Relaxed structures: P63/mmc BaAgSb(10-12) on F-43m CdTe(110)

1 cell of BaAgSb(10-12) on 2 of CdTe(110), with [1-210] along [1-10]; the film is strained by +4.8% and −4.7% in the plane and +0.4% along its normal. The learned potential PET-MAD placed the film on the substrate, for up to three pairs of terminations. DFT then relaxed up to 6 Å on each side of the interface, with the rest of the substrate held and the rest of the film rigid, and the same atoms of each slab alone.

The interface (16 Ag, 16 Ba, 20 Cd, 16 Sb and 20 Te atoms), relaxed in r2SCAN+rVV10:
88
Lattice="4.6152 0 0 0 13.0538 0 0 0 60.48" pbc="T T F"
Te 4.613 5.041 7.267
Te 4.613 11.568 7.267
Cd 2.304 3.733 8.074
Cd 2.304 10.26 8.074
Cd 4.614 6.459 9.687
Cd 4.614 12.986 9.687
Te 2.305 1.579 9.816
Te 2.305 8.106 9.816
Cd 2.308 3.264 12.078
Te 0 4.895 12.078
Cd 2.308 9.79 12.078
Te 0 11.422 12.078
Cd 0 0 14.386
Te 2.308 1.632 14.386
Cd 0 6.527 14.386
Te 2.308 8.159 14.386
Cd 2.308 3.264 16.693
Te 0 4.895 16.693
Cd 2.308 9.79 16.693
Te 0 11.422 16.693
Cd 0 0 19.001
Te 2.308 1.632 19.001
Cd 0 6.527 19.001
Te 2.308 8.159 19.001
Cd 2.308 3.264 21.308
Te 0 4.895 21.308
Cd 2.308 9.79 21.308
Te 0 11.422 21.308
Cd 0 0 23.616
Te 2.308 1.632 23.616
Cd 0 6.527 23.616
Te 2.308 8.159 23.616
Cd 2.308 9.885 25.812
Cd 2.3 3.257 25.934
Te 4.615 11.485 25.94
Te 4.608 4.874 25.959
Te 2.295 8.041 27.942
Cd 4.603 13.035 28.288
Te 2.295 1.827 28.373
Cd 4.601 6.448 28.355
Ag 2.291 5.764 30.159
Sb 4.598 11.727 30.726
Ba 4.599 2.493 30.98
Ba 2.29 9.242 31.043
Sb 4.598 6.074 31.501
Ag 2.291 12.876 31.62
Ag 4.596 8.185 33.5
Sb 2.289 1.755 33.604
Ba 2.289 5.418 34.102
Ba 4.596 12.044 34.149
Ag 4.597 2.747 34.643
Sb 2.289 9.15 34.638
Sb 4.597 4.579 36.712
Ag 2.288 11.102 36.697
Ba 2.289 1.83 37.233
Ba 4.596 8.357 37.233
Ag 2.288 5.617 37.773
Sb 4.597 12.143 37.758
Ag 4.596 1.009 39.81
Sb 2.289 7.54 39.825
Ba 4.596 4.791 40.345
Ba 2.288 11.318 40.345
Sb 2.289 2.05 40.87
Ag 4.596 8.578 40.885
Ag 2.288 3.969 42.922
Sb 4.597 10.501 42.937
Ba 4.596 1.225 43.457
Ba 2.289 7.752 43.458
Sb 4.597 5.01 43.982
Ag 2.288 11.539 43.997
Sb 2.289 0.407 46.049
Ag 4.596 6.93 46.034
Ba 2.288 4.186 46.57
Ba 4.596 10.712 46.57
Ag 4.596 1.445 47.11
Sb 2.289 7.971 47.095
Ag 2.291 9.82 49.146
Sb 4.597 3.374 49.171
Ba 4.595 7.075 49.639
Ba 2.288 0.583 49.691
Ag 2.29 4.371 50.278
Sb 4.597 10.778 50.258
Ag 4.599 12.823 52.22
Sb 2.29 6.249 52.382
Ba 2.287 10.233 52.76
Ba 4.598 3.37 52.881
Ag 4.599 7.332 52.977
Sb 2.292 0.78 53.237

The strained slab of P63/mmc BaAgSb(10-12) alone (16 Ag, 16 Ba and 16 Sb atoms), relaxed in r2SCAN+rVV10:
48
Lattice="4.6152 0 0 0 13.0538 0 0 0 35.84" pbc="T T F"
Sb 4.593 11.787 6.596
Ag 2.285 5.339 6.746
Ba 2.286 9.252 6.927
Ba 4.592 2.324 7.109
Sb 4.593 6.297 7.439
Ag 2.285 12.804 7.594
Ag 4.592 8.188 9.535
Sb 2.285 1.773 9.589
Ba 4.592 11.976 10.115
Ba 2.284 5.479 10.175
Sb 2.284 9.169 10.645
Ag 4.592 2.746 10.678
Sb 4.592 4.587 12.732
Ag 2.283 11.11 12.717
Ba 2.284 1.838 13.253
Ba 4.591 8.365 13.252
Ag 2.284 5.625 13.792
Sb 4.592 12.151 13.777
Ag 4.591 1.017 15.829
Sb 2.284 7.548 15.844
Ba 4.591 4.799 16.365
Ba 2.283 11.326 16.365
Sb 2.284 2.058 16.89
Ag 4.591 8.586 16.905
Ag 2.283 3.977 18.942
Sb 4.592 10.508 18.957
Ba 4.591 1.233 19.477
Ba 2.284 7.76 19.477
Sb 4.592 5.018 20.002
Ag 2.284 11.546 20.017
Sb 2.284 0.415 22.069
Ag 4.591 6.938 22.054
Ba 2.283 4.194 22.589
Ba 4.591 10.72 22.59
Ag 4.591 1.453 23.129
Sb 2.284 7.979 23.115
Sb 4.592 3.382 25.19
Ag 2.286 9.828 25.166
Ba 2.283 0.591 25.71
Ba 4.59 7.083 25.658
Ag 2.285 4.379 26.298
Sb 4.593 10.786 26.278
Ag 4.594 12.831 28.239
Sb 2.285 6.257 28.401
Ba 2.282 10.241 28.78
Ba 4.593 3.378 28.901
Ag 4.595 7.34 28.997
Sb 2.287 0.788 29.256
